Relaxed structures from a DFT study of the etch step CH3F(g) → CH3 (on 1 O) + F (on 2 Sr) (CH3F breaking its C-F bond) on bare tetragonal SrTiO3(001), SrO-ended

They can include metastable forms and reference structures, such as a clean host or a free molecule. Learned potentials proposed many of the starting structures, and made any amorphous part.

A slab (CFH3O56Sr24Ti16), relaxed in r2SCAN+rVV10 with the first 40 atoms held:
101
Lattice="11.0046 0 0 0 11.0046 0 0 0 25" pbc="T T F"
O 5.495 0.001 6
O 10.998 0.001 6
O 2.754 2.752 6
O 8.257 2.752 6
O 5.495 5.503 6
O 10.998 5.503 6
O 2.754 8.255 6
O 8.257 8.255 6
Sr 2.751 0.003 6.193
Sr 8.253 0.003 6.193
Sr 5.499 2.754 6.193
Sr 11.001 2.754 6.193
Sr 2.751 5.505 6.193
Sr 8.253 5.505 6.193
Sr 5.499 8.256 6.193
Sr 11.001 8.256 6.193
Ti 5.501 0.002 7.918
Ti 11.003 0.002 7.918
Ti 2.749 2.753 7.918
Ti 8.252 2.753 7.918
Ti 5.501 5.505 7.918
Ti 11.003 5.505 7.918
Ti 2.749 8.256 7.918
Ti 8.252 8.256 7.918
O 4.061 1.313 7.957
O 9.564 1.313 7.957
O 1.31 1.441 7.95
O 6.812 1.441 7.95
O 4.188 4.064 7.957
O 9.69 4.064 7.957
O 1.437 4.192 7.951
O 6.939 4.192 7.951
O 4.061 6.816 7.957
O 9.564 6.816 7.957
O 1.31 6.943 7.95
O 6.812 6.943 7.95
O 4.188 9.567 7.957
O 9.69 9.567 7.957
O 1.437 9.694 7.951
O 6.939 9.694 7.951
O 0.007 0.001 9.921
Sr 2.75 0 9.923
Sr 8.255 0.001 9.918
O 2.741 2.749 9.916
Sr 5.501 2.753 9.918
O 8.25 2.754 9.915
Sr 11.003 2.75 9.917
O 0.002 5.503 9.915
Sr 2.749 5.505 9.917
O 5.507 5.505 9.914
Sr 8.25 5.503 9.916
Sr 0.001 8.256 9.917
O 2.744 8.26 9.92
Sr 5.499 8.256 9.917
O 8.246 8.255 9.915
O 5.5 11.003 9.916
Ti 0.002 0.002 11.922
Ti 5.503 0.003 11.915
O 1.421 1.329 11.899
O 6.929 1.327 11.872
O 4.176 1.428 11.877
O 9.678 1.426 11.876
Ti 2.752 2.754 11.916
Ti 8.252 2.752 11.913
O 1.323 4.08 11.878
O 6.827 4.078 11.881
O 4.076 4.18 11.867
O 9.579 4.176 11.877
Ti 0 5.501 11.909
Ti 5.5 5.505 11.914
O 1.421 6.831 11.876
O 6.926 6.829 11.88
O 4.175 6.93 11.875
O 9.674 6.926 11.87
Ti 2.75 8.257 11.922
Ti 8.25 8.255 11.91
O 1.325 9.582 11.897
O 6.827 9.579 11.877
O 4.078 9.677 11.892
O 9.579 9.677 11.874
Sr 8.252 0.001 13.635
Sr 5.502 2.752 13.642
Sr 11.001 2.755 13.639
Sr 2.751 5.502 13.637
Sr 8.253 5.503 13.635
Sr 10.99 8.24 13.617
Sr 5.503 8.254 13.641
Sr 2.773 0.022 13.667
O 5.517 0.011 13.827
O 2.761 2.773 13.827
O 8.254 2.752 13.832
O 5.497 5.505 13.832
O 10.997 5.508 13.832
O 2.748 8.227 13.844
O 8.255 8.251 13.831
O 10.972 11.002 13.847
H 0.554 10.134 16.03
H 1.797 8.827 16.157
F 2.468 10.726 16.262
C 1.453 9.787 16.547
H 1.323 9.765 17.627

A slab (CFH3O56Sr24Ti16), relaxed in r2SCAN+rVV10 with the first 40 atoms held:
101
Lattice="11.0046 0 0 0 11.0046 0 0 0 25" pbc="T T F"
O 5.495 0.001 6
O 10.998 0.001 6
O 2.754 2.752 6
O 8.257 2.752 6
O 5.495 5.503 6
O 10.998 5.503 6
O 2.754 8.255 6
O 8.257 8.255 6
Sr 2.751 0.003 6.193
Sr 8.253 0.003 6.193
Sr 5.499 2.754 6.193
Sr 11.001 2.754 6.193
Sr 2.751 5.505 6.193
Sr 8.253 5.505 6.193
Sr 5.499 8.256 6.193
Sr 11.001 8.256 6.193
Ti 5.501 0.002 7.918
Ti 11.003 0.002 7.918
Ti 2.749 2.753 7.918
Ti 8.252 2.753 7.918
Ti 5.501 5.505 7.918
Ti 11.003 5.505 7.918
Ti 2.749 8.256 7.918
Ti 8.252 8.256 7.918
O 4.061 1.313 7.957
O 9.564 1.313 7.957
O 1.31 1.441 7.95
O 6.812 1.441 7.95
O 4.188 4.064 7.957
O 9.69 4.064 7.957
O 1.437 4.192 7.951
O 6.939 4.192 7.951
O 4.061 6.816 7.957
O 9.564 6.816 7.957
O 1.31 6.943 7.95
O 6.812 6.943 7.95
O 4.188 9.567 7.957
O 9.69 9.567 7.957
O 1.437 9.694 7.951
O 6.939 9.694 7.951
Sr 2.75 0.001 9.923
O 5.498 0 9.921
Sr 8.25 0.002 9.918
O 2.748 2.748 9.916
Sr 5.499 2.75 9.918
O 8.246 2.754 9.914
Sr 11.003 2.753 9.917
O 0 5.506 9.914
Sr 2.748 5.505 9.918
O 5.506 5.503 9.914
Sr 8.253 5.503 9.916
Sr 0.001 8.256 9.918
O 2.746 8.261 9.921
Sr 5.5 8.256 9.915
O 8.248 8.253 9.915
O 0.006 11.002 9.916
Ti 5.499 0.001 11.922
Ti 11.001 0.003 11.917
O 1.419 1.331 11.883
O 6.925 1.328 11.879
O 4.176 1.426 11.891
O 9.674 1.428 11.869
Ti 2.747 2.753 11.917
Ti 8.251 2.751 11.912
O 1.322 4.08 11.874
O 6.824 4.078 11.879
O 4.075 4.179 11.872
O 9.576 4.179 11.875
Ti -0.001 5.503 11.914
Ti 5.5 5.5 11.908
O 1.422 6.831 11.879
O 6.926 6.828 11.877
O 4.176 6.929 11.87
O 9.677 6.931 11.878
Ti 2.749 8.256 11.922
Ti 8.255 8.255 11.91
O 1.325 9.58 11.897
O 6.827 9.58 11.875
O 4.076 9.68 11.899
O 9.577 9.679 11.873
Sr 8.252 0.002 13.637
Sr 5.502 2.756 13.64
Sr 11 2.753 13.64
Sr 2.749 5.502 13.636
Sr 8.253 5.503 13.634
Sr 5.515 8.236 13.616
Sr 11.002 8.253 13.642
Sr 2.731 0.018 13.667
O 5.53 0.001 13.846
O 10.979 0.009 13.827
O 2.745 2.77 13.827
O 8.253 2.754 13.831
O 5.499 5.506 13.831
O 10.999 5.503 13.832
O 2.755 8.223 13.845
O 8.249 8.254 13.833
H 4.947 10.11 16.017
H 3.71 8.792 16.095
F 3.028 10.682 16.257
C 4.047 9.741 16.518
H 4.172 9.685 17.598
